Relaxed point defects in YGe64 (P-43m)

Each is one defect in a periodic cell, named by the atoms that it adds and removes. Nearby atoms may have rearranged, and its site needn't be the most stable one. Unless it was free, the lattice is the bulk crystal's, which may come from another functional.

One interstitial Ar atom (ArGe64Y), relaxed in r2SCAN with the lattice free:
66
Lattice="11.4091 -0.0511 0.0511 -0.0509 11.5337 -0.0733 0.0509 -0.0732 11.5337" pbc="T T T"
Ge 2.875 -0.006 0.03
Ge 0.026 2.972 -0.01
Ge 5.588 2.963 0.017
Ge 8.514 5.746 0.02
Ge 2.817 5.783 -0.007
Y 10.826 11.323 0.161
Ar 8.373 10.351 1.133
Ge 7.033 1.568 1.433
Ge 4.207 4.375 1.44
Ge 4.262 10.074 1.41
Ge 1.48 1.502 1.504
Ge 9.952 4.303 1.473
Ge 1.413 7.178 1.451
Ge 7.118 7.178 1.48
Ge 10.876 9.102 2.382
Ge 5.755 -0.019 2.905
Ge 2.908 2.901 2.943
Ge 8.526 2.869 2.905
Ge 0.001 5.71 2.898
Ge 5.678 5.741 2.881
Ge 2.86 8.626 2.858
Ge 0.05 0.048 3.041
Ge 8.588 8.35 3.135
Ge 4.301 1.377 4.339
Ge 1.417 4.279 4.343
Ge 7.102 4.295 4.326
Ge 4.267 7.176 4.308
Ge 1.413 10.033 4.306
Ge 7.118 10.004 4.306
Ge 9.936 1.433 4.389
Ge 10.001 6.962 4.522
Ge 5.678 8.603 5.743
Ge 8.565 -0.069 5.812
Ge 2.868 -0.043 5.775
Ge 5.699 2.843 5.75
Ge 11.391 2.816 5.83
Ge 2.856 5.727 5.757
Ge 0.001 8.586 5.774
Ge 8.504 5.629 5.855
Ge 4.207 10.044 7.109
Ge 1.47 1.431 7.175
Ge 7.092 1.374 7.186
Ge 4.286 4.286 7.198
Ge 9.959 4.251 7.233
Ge 1.417 7.141 7.205
Ge 7.102 7.158 7.19
Ge 9.952 10.011 7.181
Ge 5.639 -0.067 8.594
Ge 0.077 -0.04 8.585
Ge 2.866 2.848 8.636
Ge 8.462 2.885 8.599
Ge 5.699 5.734 8.641
Ge 2.908 8.542 8.583
Ge 8.526 8.58 8.616
Ge 11.391 5.654 8.668
Ge 10.074 1.588 9.896
Ge 7.033 10.051 9.916
Ge 1.48 9.98 9.982
Ge 4.279 1.403 10.081
Ge 1.47 4.309 10.053
Ge 7.092 4.298 10.11
Ge 4.301 7.145 10.107
Ge 9.936 7.095 10.051
Ge 7.831 0.808 10.677
Ge 0.05 8.443 11.436
Ge 5.755 8.579 11.503
